Relaxed crystal structures

VAl3 (I4/mmm), relaxed in PBE:
{"group": "I4/mmm", "cell": {"a": 3.768, "c": 8.311}, "sites": [["V", "2a", 0, 0, 0], ["Al", "2b", 0, 0, 0.5], ["Al", "4d", 0, 0.5, 0.25]]}

FeAl2 (I4/mmm), relaxed in PBE:
{"group": "I4/mmm", "cell": {"a": 3.003, "c": 8.51}, "sites": [["Fe", "2a", 0, 0, 0], ["Al", "4e", 0, 0, 0.3468]]}

Mn2Al3Si (C2), relaxed in PBE:
{"group": "C2", "cell": {"a": 4.591, "b": 7.854, "c": 4.862, "beta": 118.79}, "sites": [["Mn", "2a", 0, 0, 0], ["Si", "2a", 0, 0.3276, 0], ["Al", "2a", 0, 0.6706, 0], ["Mn", "2b", 0, 0.7511, 0.5], ["Al", "2b", 0, 0.0779, 0.5], ["Al", "2b", 0, 0.4182, 0.5]]}

Ti2Al5Si (P-4m2), relaxed in PBE:
{"group": "P-4m2", "cell": {"a": 3.809, "c": 8.492}, "sites": [["Si", "1a", 0, 0, 0], ["Al", "1b", 0.5, 0.5, 0], ["Al", "1c", 0.5, 0.5, 0.5], ["Al", "1d", 0, 0, 0.5], ["Ti", "2g", 0, 0.5, 0.757], ["Al", "2g", 0, 0.5, 0.2541]]}

TiVAl6 (P4/mmm), relaxed in PBE:
{"group": "P4/mmm", "cell": {"a": 3.804, "c": 8.478}, "sites": [["Ti", "1a", 0, 0, 0], ["V", "1d", 0.5, 0.5, 0.5], ["Al", "1b", 0, 0, 0.5], ["Al", "1c", 0.5, 0.5, 0], ["Al", "4i", 0, 0.5, 0.2547]]}

TiAl2Si (I-4m2), relaxed in PBE:
{"group": "I-4m2", "cell": {"a": 3.784, "c": 8.327}, "sites": [["Ti", "2a", 0, 0, 0], ["Al", "2b", 0, 0, 0.5], ["Si", "2c", 0, 0.5, 0.25], ["Al", "2d", 0, 0.5, 0.75]]}

ScTiAl4Si2 (P-4m2), no spin, relaxed in PBE:
{"group": "P-4m2", "cell": {"a": 3.836, "c": 8.553}, "sites": [["Ti", "1a", 0, 0, 0], ["Sc", "1c", 0.5, 0.5, 0.5], ["Al", "1b", 0.5, 0.5, 0], ["Al", "1d", 0, 0, 0.5], ["Si", "2g", 0, 0.5, 0.2423], ["Al", "2g", 0, 0.5, 0.7542]]}

TiAl3 (I4/mmm), relaxed in PBE:
{"group": "I4/mmm", "cell": {"a": 3.897, "c": 16.676}, "sites": [["Ti", "4e", 0, 0, 0.1192], ["Al", "4e", 0, 0, 0.3752], ["Al", "4c", 0, 0.5, 0], ["Al", "4d", 0, 0.5, 0.25]]}

Ti2Al5Si (P4/mmm), relaxed in PBE:
{"group": "P4/mmm", "cell": {"a": 3.789, "c": 8.636}, "sites": [["Ti", "1a", 0, 0, 0], ["Ti", "1d", 0.5, 0.5, 0.5], ["Al", "1b", 0, 0, 0.5], ["Si", "1c", 0.5, 0.5, 0], ["Al", "4i", 0, 0.5, 0.2515]]}
